Relaxed structures: In0.1875Al0.125Ga0.6875P/AlP on GaAs(001)

Each layer is strained to the substrate's lattice, and an alloy is one quasirandom cell.

A superlattice of the two layers (Al26Ga17In5P48), relaxed in r2SCAN:
96
Lattice="7.9917 0 0 0 7.9917 0 0 0 32.0001" pbc="T T T"
In 0 0 0.711
In 3.996 0 0.718
Ga 0 3.996 0.679
Ga 3.996 3.996 0.71
P 1.977 3.995 2.029
P 6.014 3.995 2.029
P 1.996 0 2.234
P 5.996 0 2.234
Ga 1.979 2.049 3.433
Ga 6.012 2.048 3.434
Ga 1.979 5.942 3.433
Ga 6.011 5.942 3.432
P 3.995 2.107 4.7
P 3.996 5.885 4.699
P 0 2.011 4.787
P 7.989 5.978 4.785
Ga 0 3.996 6.1
Ga 3.995 3.997 6.095
Al 0 7.988 6.12
In 3.994 7.99 6.108
P 1.998 3.99 7.405
P 5.994 3.995 7.402
P 1.9 7.987 7.542
P 6.088 7.991 7.538
Al 1.981 2.044 8.779
Ga 6.01 2.051 8.779
Ga 1.982 5.934 8.777
Ga 6.01 5.939 8.778
P 0.001 2.115 10.097
P 3.995 2.096 10.061
P 0 5.88 10.101
P 3.996 5.898 10.066
In 3.997 0.002 11.489
In 7.991 0.002 11.497
Ga 3.997 3.997 11.485
Ga 7.99 3.997 11.521
P 2.005 3.997 12.841
P 5.987 3.998 12.843
P 2 0.001 13.009
P 5.992 0.001 13.01
Ga 2.003 2.037 14.23
Ga 5.989 2.037 14.231
Ga 2.003 5.957 14.23
Ga 5.989 5.958 14.231
P 0 2.025 15.546
P 0 5.969 15.546
P 3.996 2.021 15.554
P 3.996 5.973 15.554
Al 0 0.001 16.827
Al 3.996 0.001 16.841
Al 0 3.997 16.875
Al 3.996 3.997 16.874
P 1.997 0.001 18.151
P 5.996 0.001 18.15
P 1.999 3.997 18.182
P 5.994 3.997 18.182
Al 1.998 1.994 19.48
Al 5.994 1.994 19.479
Al 1.998 5.999 19.48
Al 5.994 5.999 19.479
P 0 1.996 20.794
P 3.996 1.996 20.793
P 0 5.997 20.794
P 3.996 5.998 20.793
Al 0 0.001 22.106
Al 3.996 0.001 22.107
Al 0 3.996 22.106
Al 3.996 3.996 22.106
P 1.998 0.001 23.416
P 5.995 0.001 23.416
P 1.998 3.996 23.424
P 5.994 3.996 23.424
Al 1.998 1.992 24.733
Al 5.995 1.992 24.733
Al 1.998 6 24.733
Al 5.995 6 24.733
P 0 1.986 26.047
P 3.996 1.986 26.045
P 0 6.007 26.047
P 3.996 6.006 26.044
Al 0 3.996 27.334
Al 3.996 3.996 27.331
Al 0 0 27.386
Al 3.996 0 27.381
P 1.999 3.996 28.631
P 5.993 3.996 28.631
P 2.001 0 28.712
P 5.991 0 28.712
Al 2.001 2.035 29.984
Al 5.991 2.035 29.984
Al 2.001 5.957 29.984
Al 5.991 5.957 29.984
P 0 2.091 31.272
P 3.996 2.097 31.286
P 0 5.9 31.272
P 3.996 5.894 31.287
